Relaxed structures from a DFT study of C at the asymmetric 35.4° grain boundary (1 -4 1)/(-11 -4 5) (Σ27) in L12 Al3Sc

They can include metastable forms and reference structures, such as a clean host or a free molecule. Learned potentials proposed many of the starting structures, and made any amorphous part.

A form of the boundary (Al291C8Sc97), relaxed in r2SCAN:
396
Lattice="13.5538 0 0.0083 -6.1608 15.6828 -0.0007 1.1148 -3.9001 32.1254" pbc="T T T"
Al 8.002 2.61 0.006
Sc 9.233 5.226 0.013
Al -3.08 7.841 0
Al -0.611 1.885 0.473
Al 0.62 4.498 0.48
Al 1.85 7.092 0.488
Al 3.093 9.732 0.478
Al 4.326 12.34 0.472
Al 5.548 14.954 0.48
Al 6.774 6.392 0.944
Al 4.307 1.16 0.957
Sc 5.535 3.775 0.954
Sc 8.004 8.997 0.957
Al -4.313 11.619 0.956
Sc -3.075 14.241 0.968
Al 9.24 0.444 1.441
Al 10.463 3.041 1.439
Al -1.84 5.676 1.448
Al -0.62 8.267 1.448
Al 0.625 10.894 1.439
Al 1.857 13.51 1.455
Sc 1.831 2.314 1.944
Sc 4.311 7.547 1.929
Al 5.547 10.159 1.933
Al 3.079 4.922 1.977
Sc 6.777 12.791 1.956
Al -5.537 15.398 1.954
Al 6.773 1.613 2.425
Al 7.985 4.207 2.43
Al 9.249 6.828 2.393
Al -3.072 9.454 2.38
Al -1.826 12.065 2.385
Al -0.614 14.696 2.432
Sc 11.709 0.879 2.876
Al -0.624 3.488 2.894
Sc 0.603 6.107 2.917
Al 1.856 8.698 2.851
Sc 3.09 11.329 2.905
Al 4.316 13.957 2.916
Al 4.33 2.685 3.345
Al 5.589 5.396 3.346
Al 8 10.598 3.345
Al 3.081 0.145 3.411
Al 6.781 7.974 3.372
Al -4.304 13.233 3.376
Sc 10.461 4.652 3.795
Sc 1.859 15.126 3.837
Al 9.21 2.047 3.872
Al -1.835 7.235 3.942
Sc -0.618 9.855 3.861
Al 0.644 12.526 3.889
Al 0.612 1.306 4.433
Al 1.749 3.884 4.355
Al 3.041 6.609 4.387
Al 4.33 9.097 4.373
Al 5.514 11.74 4.351
Al 6.771 14.415 4.379
Sc 9.287 8.449 4.733
Al -3.085 11.067 4.754
Sc -1.832 13.627 4.816
Al 5.596 0.568 4.856
Al 8.044 5.842 4.853
Sc 6.697 3.242 4.961
Al 11.718 2.512 5.245
Al 1.907 10.303 5.168
Al 10.464 -0.074 5.307
Al 4.171 4.406 5.368
Al -0.683 5.155 5.425
Al 0.673 7.648 5.443
Al 3.094 13.007 5.367
Al 6.791 9.539 5.729
Sc 7.976 12.23 5.7
Sc 3.176 1.768 5.842
Sc 5.572 6.914 5.856
Al -4.293 14.864 5.886
C 0.184 9.593 5.997
Al 9.196 3.658 6.191
Al -0.69 11.43 6.237
Al 8.024 1.037 6.29
Al 10.459 6.175 6.287
Al 0.711 14.108 6.364
Al 5.5 13.299 6.694
Sc 4.255 10.63 6.833
Sc 2.007 5.249 6.866
Al 3.172 7.975 6.864
Sc 12.963 0.234 6.967
Al 9.339 10.189 6.991
Al 0.002 3.073 7.123
Sc -1.546 8.636 7.081
Al 4.481 -0.601 7.216
Al 8.316 7.623 7.211
Al -3.145 12.771 7.416
Al 10.542 1.894 7.53
Al 7.267 5.236 7.525
Al 1.4 9.858 7.617
Al 4.875 3.985 7.78
Al 2.154 12.441 7.914
Sc 9.659 -0.719 8.027
Al 6.82 10.873 8.05
Al 2.2 2.609 8.285
C 5.777 14.389 8.346
Sc -1.187 5.651 8.416
Al 1.101 7.351 8.496
Al 7.602 13.46 8.54
C 0.22 1.555 8.734
Sc 7.478 2.705 8.676
Al 9.9 4.261 8.69
Al -0.382 12.25 8.695
Al 6.057 7.714 8.803
Al 4.81 1.39 8.887
Sc 2.193 -0.108 8.969
Al -2.554 10.691 8.985
Al 3.709 6.243 9.12
C -0.807 7.681 9.087
Al 8.598 9.213 9.286
Sc 4.931 12.61 9.513
Al -1.197 2.992 9.578
Al 1.218 4.728 9.569
Al 7.259 0.12 9.809
Al 2.619 10.811 9.837
Sc 12.374 0.105 9.994
Al 9.827 1.589 9.959
Al -2.536 8.017 10.016
Sc -0.045 9.556 10.016
Al -1.341 14.431 9.991
Al 6.142 4.99 10.134
Sc 8.581 6.467 10.067
Al -3.734 12.868 10.198
Al 5.036 9.807 10.358
Sc 3.661 3.577 10.461
Al 7.422 11.429 10.545
Al 1.111 2.014 10.617
Al 2.487 8.3 10.731
Al -0.102 6.856 10.906
Sc 1.212 13.168 10.943
Al 9.797 -0.984 10.991
Al 11.032 5.311 11.062
Al 8.585 3.804 11.187
Al 6.124 2.323 11.297
Al -1.293 11.754 11.3
Al 3.608 0.854 11.445
Sc 4.948 7.181 11.626
Al 7.386 8.673 11.625
Sc -3.712 10.221 11.562
Al 1.15 -0.66 11.672
Al 2.443 5.728 11.867
Al 6.102 13.545 11.94
Al 11.093 2.622 12.123
Sc -0.048 4.247 12.06
Al 3.67 12.048 12.071
Al 1.214 10.563 12.292
Al 6.101 -0.315 12.423
Sc 8.529 1.2 12.414
Al -1.293 9.05 12.467
Al 9.824 7.499 12.56
Al 7.354 6.013 12.652
Sc -2.531 13.895 12.664
Al 4.899 4.549 12.821
Al -4.975 12.399 12.896
Al 2.414 3.057 12.995
Sc 6.123 10.856 13.027
Al -0.086 1.509 13.082
Al 3.664 9.366 13.135
Al 11.06 0.042 13.276
Sc 1.17 7.877 13.328
Al 8.57 -1.471 13.457
Al -1.311 6.38 13.507
Sc 9.807 4.838 13.623
Al -0.037 12.746 13.633
Al 7.333 3.37 13.786
Sc 4.87 1.871 13.904
Al -2.503 11.244 13.871
Al 8.572 9.703 14.029
Al 2.393 0.394 14.078
Al 6.107 8.201 14.132
Sc 13.515 -1.128 14.307
Al 3.659 6.729 14.287
Al 4.886 13.063 14.449
Al 1.192 5.233 14.452
Al -1.278 3.717 14.594
Sc 2.433 11.57 14.643
Al 9.805 2.195 14.75
Al -0.031 10.064 14.82
Al 7.326 0.705 14.919
Sc -2.513 8.567 14.986
Al 4.879 -0.775 15.068
Al 8.578 7.044 15.099
Sc 6.119 5.553 15.249
Al -3.738 13.41 15.274
Al 3.655 4.063 15.406
Al 7.343 11.884 15.448
Sc 1.186 2.569 15.552
Al 4.878 10.382 15.601
Al 12.271 1.043 15.7
Al 2.438 8.895 15.752
Sc 9.797 -0.46 15.887
Al -0.047 7.398 15.917
Al 7.344 -1.947 16.063
Al -2.513 5.895 16.063
Al 8.575 4.391 16.209
Sc -1.27 12.249 16.238
Al 6.089 2.894 16.374
Al -3.743 10.746 16.425
Al 3.65 1.407 16.524
Sc 7.341 9.22 16.573
Al 1.184 -0.095 16.678
Al 4.872 7.726 16.719
Al 12.266 -1.621 16.852
Sc 2.409 6.236 16.876
Al -0.051 4.745 17.027
Sc 11.041 3.222 17.14
Al 3.648 12.564 17.058
Al 1.201 11.084 17.206
Al 8.558 1.725 17.306
Al -1.277 9.594 17.375
Sc 6.095 0.219 17.482
Al 9.805 8.072 17.531
Al 3.642 -1.274 17.677
Al 7.336 6.556 17.674
Al 4.868 5.06 17.839
Sc -4.988 12.917 17.818
Al 2.421 3.588 17.993
Al 6.134 11.395 18.047
Al -0.045 2.086 18.096
Sc 3.658 9.918 18.221
Al 11.031 0.545 18.255
Al 1.194 8.419 18.34
Al 8.564 -0.957 18.492
Sc -1.279 6.951 18.502
Al 9.839 5.409 18.619
Al -0.043 13.26 18.668
Sc 7.358 3.912 18.797
Al -2.533 11.747 18.849
Al 4.864 2.423 18.991
Al 8.614 10.28 19.043
Sc 2.404 0.933 19.099
Al 6.114 8.732 19.13
Al 13.502 -0.61 19.23
Al 3.628 7.24 19.305
Sc 11.059 -2.106 19.461
Al 1.173 5.776 19.473
Al -1.297 4.29 19.565
Al 9.82 2.739 19.659
Sc -0.002 10.589 19.711
Al 2.427 12.104 19.703
Al 7.314 1.226 19.834
Al -2.566 9.167 20.002
Al 4.857 -0.259 20.055
Sc 8.576 7.542 20.065
Al 2.426 -1.756 20.185
Al 6.085 6.061 20.259
Al 1.141 3.116 20.501
Sc 3.58 4.608 20.5
Al 7.377 12.449 20.454
Sc 12.239 1.568 20.564
Al 4.919 10.935 20.681
Al 9.821 0.035 20.825
Al 2.404 9.466 20.829
Al -0.057 7.985 20.938
Al -2.505 6.478 21.063
Al -1.269 12.773 21.134
Sc 7.315 -1.379 21.183
Al 8.629 4.933 21.22
Al 6.04 3.489 21.394
Al 7.417 9.775 21.509
Al 1.105 0.36 21.58
Sc 4.867 8.212 21.665
Al 3.492 1.982 21.767
Al 12.261 -1.079 21.927
Al 2.385 6.799 21.991
Al 9.869 -2.642 22.135
Sc 8.572 2.233 22.109
Al 11.064 3.772 22.11
Sc -0.054 5.322 22.059
Sc -3.846 11.684 22.131
Al -1.3 10.2 22.166
Al 5.908 0.978 22.288
Al 1.268 11.669 22.317
Al 9.724 8.797 22.547
Sc 3.597 -0.821 22.612
Al 7.31 7.061 22.557
Al -0.07 2.576 22.839
C 9.335 4.108 23.039
Al 4.818 5.546 23.006
Al 11.081 1.098 23.141
Al 3.717 10.399 23.239
Sc 6.335 11.897 23.156
Al 2.47 4.075 23.323
Al 8.91 -0.461 23.43
Al -1.373 7.528 23.435
Sc 1.049 9.084 23.45
C 8.307 10.234 23.392
Al 0.925 -1.671 23.585
Al 7.426 4.438 23.63
Sc 9.714 6.138 23.71
C 2.75 -2.6 23.78
Al 6.327 9.18 23.841
Al 1.707 0.916 24.075
Sc -1.132 12.508 24.099
Al 6.374 -0.652 24.211
Al 3.653 7.804 24.345
Al 7.128 1.931 24.508
Al 1.261 6.553 24.6
Al -2.014 9.895 24.596
Al 11.673 -0.982 24.709
Al 0.212 4.166 24.915
Al 4.047 12.39 24.91
Sc 10.074 3.153 25.044
Al 8.525 8.716 25.002
Al -0.811 1.6 25.134
Sc -4.436 11.555 25.158
Sc 4.273 1.159 25.293
Al 5.356 3.814 25.261
Sc 6.52 6.54 25.259
Al 3.027 -1.51 25.431
Al 7.817 -2.319 25.761
Al -1.932 5.614 25.838
Al 0.504 10.752 25.836
Al 9.218 0.359 25.889
Al -0.668 8.131 25.934
C 8.343 2.196 26.128
Al 12.82 -3.075 26.24
Sc 2.955 4.876 26.27
Sc 5.351 10.021 26.283
Sc 0.552 -0.441 26.426
Al 1.736 2.25 26.397
Al 7.855 4.141 26.682
Al 9.21 6.634 26.701
Al 5.434 -1.218 26.759
Al 4.356 7.383 26.758
Al -1.937 11.863 26.818
Al -3.19 9.278 26.88
Al 6.621 1.486 26.958
Sc 1.83 8.547 27.165
Sc 10.36 -1.838 27.31
Al 0.484 5.947 27.273
Al 2.932 11.221 27.269
Al 11.612 0.722 27.372
Sc -0.76 3.34 27.393
Al 1.756 -2.626 27.747
Al 5.487 5.18 27.738
Al 7.916 10.483 27.693
Al 3.014 0.049 27.774
Al 4.198 2.692 27.752
Al 6.779 7.905 27.771
Al 7.883 -0.737 28.236
Al 10.362 4.554 28.184
Sc 6.669 -3.337 28.288
Sc 9.146 1.934 28.264
Sc -1.933 7.137 28.331
Al -0.683 9.742 28.254
Al 12.832 -1.444 28.749
Al 5.447 11.644 28.714
Al 0.528 1.191 28.781
Al 1.747 3.815 28.753
Al 2.939 6.393 28.779
Al 4.197 9.104 28.781
Al 4.211 -2.168 29.209
Sc 5.438 0.46 29.221
Sc 7.924 5.682 29.208
Al 9.151 8.301 29.231
Sc -3.181 10.91 29.249
Al 6.672 3.091 29.274
Al 9.142 -2.907 29.694
Al 10.354 -0.276 29.741
Al 11.6 2.335 29.745
Al -0.722 4.961 29.733
Al 0.542 7.582 29.695
Al 1.754 10.176 29.701
Al 5.449 6.867 30.148
Al 14.065 -3.609 30.171
Sc 1.75 -1.002 30.169
Al 2.98 1.63 30.192
Sc 4.216 4.242 30.196
Sc 6.697 9.475 30.182
Al 6.671 -1.721 30.671
Al 7.902 0.895 30.687
Al 9.148 3.522 30.677
Al 10.367 6.113 30.678
Al -1.936 8.748 30.687
Al -0.712 11.345 30.685
Sc 11.603 -2.451 31.157
Al 12.84 0.17 31.17
Sc 0.524 2.792 31.169
Al 1.753 5.398 31.181
Sc 2.993 8.014 31.172
Al 4.22 10.629 31.169
Al 2.979 -3.165 31.645
Al 5.434 2.057 31.647
Al 6.677 4.697 31.638
Al 7.907 7.291 31.645
Al 4.201 -0.551 31.653
Al 9.139 9.904 31.652
Sc 7.892 -3.9 32.125
Sc -0.705 6.564 32.113
Al 0.525 9.179 32.119

A form of the boundary (Al291C8Sc97), relaxed in r2SCAN:
396
Lattice="13.5538 0 -0.0005 -6.1608 15.6828 -0.0097 0.9666 -4.1133 32.113" pbc="T T T"
Sc 6.777 0 0
Al 7.997 2.618 -0.004
Sc 9.236 5.229 0.005
Al -3.08 7.841 0
Sc -1.844 10.433 -0.008
Al -0.605 13.045 0.002
Al -0.616 1.885 0.469
Al 0.616 4.491 0.46
Al 1.848 7.085 0.47
Al 3.093 9.728 0.48
Al 4.334 12.342 0.476
Al 5.558 14.959 0.471
Sc 5.536 3.784 0.947
Al 6.769 6.398 0.942
Al 4.303 1.162 0.955
Sc 8.015 9.005 0.977
Al -4.311 11.619 0.967
Sc -3.073 14.227 0.983
Al 9.245 0.451 1.426
Al 10.458 3.051 1.437
Al -1.852 5.669 1.439
Al 0.624 10.892 1.449
Al 1.863 13.505 1.442
Al -0.622 8.262 1.457
Sc 4.297 7.555 1.937
Sc 1.82 2.31 1.952
Al 3.073 4.916 1.963
Al 5.558 10.166 1.953
Sc 6.783 12.79 1.951
Al -5.537 15.393 1.971
Al 6.771 1.622 2.408
Al 7.981 4.217 2.432
Al 9.254 6.83 2.404
Al -3.064 9.459 2.417
Al -1.831 12.052 2.413
Al -0.598 14.694 2.408
Al 1.833 8.699 2.848
Sc 11.7 0.882 2.866
Al -0.646 3.482 2.867
Sc 0.591 6.061 2.859
Sc 3.102 11.33 2.902
Al 4.324 13.955 2.906
Al 4.323 2.705 3.329
Al 5.566 5.397 3.336
Al 3.114 0.16 3.382
Al 6.768 7.977 3.376
Al 8.019 10.635 3.405
Al -4.304 13.237 3.421
Sc 10.464 4.67 3.83
Sc 1.867 15.128 3.789
Al 9.206 2.051 3.855
Al -1.821 7.266 3.949
Sc -0.613 9.875 3.859
Al 0.659 12.513 3.88
Al 1.706 3.86 4.363
Al 3.001 6.584 4.364
Al 4.307 9.106 4.365
Al 5.525 11.757 4.365
Al 6.745 14.409 4.355
Al 0.613 1.267 4.466
Al 5.619 0.579 4.824
Al 7.997 5.83 4.844
Sc 9.267 8.421 4.755
Sc -1.782 13.668 4.791
Sc 6.667 3.248 4.95
Al -3.03 11.061 4.898
Al 11.709 2.494 5.247
Al 1.861 10.276 5.171
Al 10.46 -0.09 5.305
Al 0.68 7.649 5.319
Al 3.073 13.007 5.338
Al 4.131 4.419 5.364
Al -0.697 5.176 5.466
Al 6.753 9.562 5.707
Sc 3.228 1.78 5.836
Sc 5.524 6.927 5.828
Al -4.203 14.884 5.79
Sc 7.983 12.333 5.854
Al 8.024 1.036 6.233
Al 9.164 3.614 6.187
Al -0.534 11.484 6.199
Al 0.733 14.156 6.321
Al 10.299 6.138 6.395
Al 5.375 13.281 6.715
Al 3.118 7.976 6.822
Sc 4.176 10.626 6.814
Sc 1.871 5.216 6.854
C -0.124 6.654 6.851
Sc 13.012 0.049 7.037
Sc -1.515 8.525 6.957
Al 9.25 10.124 7.02
Al 4.524 -0.605 7.173
Al -0.066 2.968 7.153
Al 8.153 7.614 7.206
C -4.913 13.946 7.396
Al 10.534 1.833 7.523
Al 7.199 5.18 7.489
Al -3.164 12.814 7.458
Al 1.266 9.817 7.607
Al 4.783 3.925 7.775
Al 2.04 12.419 7.883
Sc 9.563 -0.756 8.022
Al 6.676 10.692 8.11
Al 2.137 2.488 8.284
Al 1.003 7.321 8.436
C 5.642 14.331 8.394
Sc -1.232 5.666 8.472
Sc 7.395 2.639 8.643
C 0.186 1.449 8.737
Al 9.874 4.196 8.677
Al -0.466 12.022 8.731
Al 5.937 7.645 8.822
Al 7.391 13.378 8.801
Sc 2.094 -0.296 8.928
Al 4.713 1.313 8.901
Al -2.664 10.506 9.008
Al 3.589 6.168 9.094
Al 8.504 9.133 9.319
Sc 4.798 12.514 9.504
Al -1.252 2.945 9.581
Al 1.13 4.614 9.583
Al 7.142 0.018 9.753
Al 2.481 10.707 9.782
Al 9.716 1.521 9.924
Al -2.579 7.892 9.923
Sc 8.504 6.381 10.039
Sc -0.16 9.385 9.976
Al -1.441 14.279 9.951
Sc 12.225 0.081 10.089
Al 6.061 4.906 10.119
Al -3.787 12.674 10.306
Al 4.916 9.727 10.396
Sc 3.581 3.482 10.466
Al 1.05 1.897 10.614
Al 7.334 11.293 10.569
Al 2.375 8.218 10.747
Sc 1.094 13.06 10.924
Al 9.675 -1.098 10.984
Al 10.974 5.241 11.044
Al -0.131 6.75 10.964
Al 8.505 3.714 11.155
Al 6.039 2.222 11.276
Al -1.38 11.582 11.318
Al 3.523 0.729 11.434
Al 1.063 -0.811 11.632
Sc 4.841 7.079 11.609
Al 7.276 8.56 11.632
Sc -3.807 10.074 11.594
Al 2.35 5.611 11.895
Al 5.997 13.427 11.923
Al 11.008 2.519 12.098
Sc -0.123 4.118 12.082
Al 3.56 11.921 12.052
Al 1.108 10.429 12.26
Al 6.011 -0.427 12.406
Sc 8.442 1.095 12.383
Al -1.374 8.891 12.437
Al 9.731 7.385 12.539
Al 7.266 5.91 12.634
Sc -2.6 13.77 12.682
Al 4.818 4.44 12.808
Al -5.052 12.268 12.908
Al 2.334 2.93 12.991
Sc 6.021 10.752 13.033
Al -0.167 1.382 13.065
Al 3.571 9.258 13.134
Al 10.968 -0.074 13.254
Al 8.473 -1.586 13.442
Sc 1.1 7.757 13.361
Al -1.373 6.251 13.524
Sc 9.728 4.727 13.601
Al -0.121 12.623 13.629
Al 7.252 3.258 13.764
Sc 4.79 1.755 13.891
Al -2.583 11.112 13.883
Al 8.478 9.584 14.035
Al 2.314 0.266 14.073
Al 6.01 8.088 14.126
Sc 13.429 -1.25 14.284
Al 3.576 6.611 14.286
Al 4.789 12.947 14.437
Al 1.112 5.105 14.472
Al -1.364 3.594 14.592
Sc 2.337 11.446 14.631
Al 9.723 2.081 14.729
Al -0.122 9.943 14.815
Al 7.244 0.584 14.9
Sc -2.597 8.442 14.979
Al 4.799 -0.896 15.065
Al 8.49 6.928 15.08
Sc 6.03 5.433 15.229
Al -3.821 13.288 15.274
Al 3.569 3.941 15.398
Al 7.254 11.772 15.448
Sc 1.104 2.439 15.543
Al 4.787 10.271 15.6
Al 12.184 0.923 15.684
Al 2.352 8.775 15.757
Sc 9.711 -0.577 15.872
Al -0.132 7.274 15.927
Al 1.099 13.616 16.046
Al 10.956 5.775 16.055
Al 8.49 4.276 16.183
Sc -1.352 12.127 16.239
Al 6.006 2.774 16.354
Al -3.826 10.627 16.426
Al 3.572 1.278 16.51
Sc 7.255 9.111 16.567
Al 1.105 -0.223 16.662
Al 4.789 7.609 16.712
Al 12.179 -1.739 16.836
Sc 2.328 6.116 16.881
Al -0.132 4.621 17.03
Al 3.56 12.446 17.046
Sc 10.955 3.107 17.131
Al 1.115 10.966 17.21
Al 8.481 1.606 17.295
Al -1.365 9.469 17.382
Sc 6.022 0.103 17.48
Al 9.722 7.956 17.518
Al 7.246 6.444 17.638
Al 3.569 -1.398 17.673
Al 4.783 4.938 17.824
Sc -5.071 12.799 17.826
Al 2.349 3.462 17.984
Al 6.044 11.283 18.037
Al -0.12 1.966 18.075
Al 10.942 0.437 18.227
Sc 3.568 9.795 18.22
Al 1.106 8.291 18.346
Al 8.48 -1.073 18.482
Sc -1.369 6.823 18.51
Al 9.732 5.298 18.587
Sc 7.259 3.792 18.749
Al -0.114 13.136 18.669
Al -2.61 11.623 18.857
Al 4.787 2.291 18.977
Al 8.526 10.167 19.045
Sc 2.337 0.797 19.077
Al 6.024 8.619 19.119
Al 13.41 -0.719 19.203
Al 3.54 7.11 19.303
Sc 10.959 -2.221 19.429
Al 1.092 5.639 19.477
Al -1.373 4.164 19.571
Al 9.733 2.658 19.674
Sc -0.083 10.455 19.727
Al 2.348 11.977 19.704
Al 7.251 1.12 19.85
Sc 8.481 7.431 20.028
Al -2.65 9.031 20.012
Al 4.799 -0.372 20.059
Al 2.361 -1.877 20.188
Al 6.008 5.938 20.216
Sc 12.165 1.475 20.516
Al 1.083 2.99 20.478
Sc 3.518 4.471 20.502
Al 7.296 12.361 20.479
Al 4.836 10.82 20.677
Al 9.739 -0.032 20.792
Al 2.32 9.327 20.834
Al -0.147 7.835 20.955
Al 8.489 4.799 21.146
Al -2.615 6.309 21.066
Al -1.317 12.647 21.126
Sc 7.264 -1.51 21.186
Al 5.984 3.331 21.364
Al 1.024 0.257 21.541
Al 7.309 9.652 21.496
Sc 4.777 8.067 21.644
Al 3.442 1.823 21.715
Al 12.145 -1.125 21.805
Al 2.298 6.644 21.991
Sc -3.867 11.469 22.022
Sc 8.519 2.164 22.135
Sc -0.146 5.168 22.072
Al 9.799 -2.73 22.159
Al 10.937 3.658 22.187
Al -1.357 10.028 22.187
Al 5.878 0.842 22.329
Al 1.216 11.531 22.358
Al 7.229 6.935 22.528
Al 9.61 8.604 22.53
Sc 3.561 -0.965 22.606
Al -0.146 2.416 22.792
Al 4.77 5.382 23.016
Al 11.023 1.043 23.102
Al 3.646 10.236 23.209
Sc 6.264 11.845 23.183
Al 0.968 -1.829 23.31
Al 2.421 3.905 23.288
Al 8.825 -0.473 23.38
Al -1.515 7.353 23.433
C 8.172 10.1 23.373
Sc 0.963 8.91 23.467
Sc 9.591 5.883 23.639
C 2.716 -2.782 23.716
Al 7.355 4.229 23.675
Al 6.221 9.061 23.826
Al 1.682 0.857 24.001
Sc -1.205 12.305 24.089
Al 6.319 -0.87 24.228
Al 3.575 7.624 24.335
Al 7.093 1.732 24.503
Al 1.159 6.369 24.622
Al -2.176 9.716 24.588
C 13.271 -2.396 24.714
Al 11.522 -1.264 24.652
Al 0.205 3.936 24.905
Al 3.835 12.154 24.938
Al 8.424 8.581 24.957
Al -0.891 1.426 25.09
Sc -4.653 11.5 25.073
Sc 9.874 3.024 25.153
Sc 4.183 0.924 25.296
Al 5.24 3.574 25.288
C 8.482 4.895 25.259
Sc 6.487 6.333 25.256
Al 2.984 -1.732 25.396
Al -1.941 5.411 25.715
Al 7.625 -2.607 25.789
Al 8.892 0.065 25.911
Al -0.805 7.935 25.923
Al 0.334 10.513 25.877
Al 12.562 -3.334 26.321
Sc 0.375 -0.784 26.257
Sc 2.834 4.623 26.282
Sc 5.13 9.77 26.274
Al 1.606 1.987 26.403
Al 9.055 6.373 26.644
Al 4.227 7.131 26.747
Al 5.286 -1.458 26.773
Al 7.678 3.9 26.792
Al -2.101 11.639 26.806
Al 6.497 1.273 26.94
Al -3.351 9.056 26.863
Al 11.389 0.488 27.212
Sc 1.692 8.301 27.161
Sc 10.14 -2.119 27.32
Al 0.361 5.719 27.266
Al 2.739 10.971 27.286
Sc -0.909 3.128 27.356
Al 7.746 10.282 27.645
Al 2.834 -0.207 27.745
Al 4.052 2.443 27.746
Al 5.357 4.966 27.747
Al 6.653 7.689 27.748
Al 1.613 -2.859 27.756
Al 7.7 -0.964 28.231
Al 10.179 4.283 28.162
Sc 6.491 -3.579 28.321
Sc 8.971 1.674 28.252
Sc -2.106 6.88 28.28
Al -0.847 9.498 28.255
Al 12.663 -1.688 28.689
Al 0.34 0.914 28.705
Al 1.591 3.572 28.734
Al 5.244 11.389 28.729
Al 2.792 6.152 28.774
Al 4.035 8.844 28.781
Al 4.034 -2.406 29.204
Sc 5.257 0.219 29.208
Al 9.004 8.067 29.243
Sc -3.341 10.667 29.245
Al 6.525 2.851 29.263
Sc 7.768 5.488 29.252
Al 8.956 -3.145 29.703
Al 10.189 -0.503 29.697
Al 11.422 2.091 29.693
Al -0.895 4.719 29.706
Al 0.377 7.332 29.678
Al 1.587 9.927 29.702
Al 13.895 -3.843 30.14
Al 5.285 6.633 30.147
Sc 1.576 -1.24 30.16
Al 2.8 1.383 30.157
Sc 4.061 3.995 30.174
Sc 6.538 9.239 30.158
Al 6.496 -1.956 30.668
Al 7.734 0.658 30.661
Al 8.981 3.287 30.654
Al 10.21 5.881 30.671
Al -2.099 8.498 30.673
Al -0.886 11.099 30.685
Sc 11.432 -2.678 31.127
Al 12.669 -0.07 31.143
Sc 0.343 2.544 31.133
Al 1.589 5.151 31.168
Sc 2.822 7.766 31.163
Al 4.055 10.387 31.156
Al 2.801 -3.41 31.639
Al 4.025 -0.793 31.635
Al 5.265 1.821 31.63
Al 6.51 4.464 31.641
Al 8.975 9.664 31.642
Al 7.743 7.058 31.651
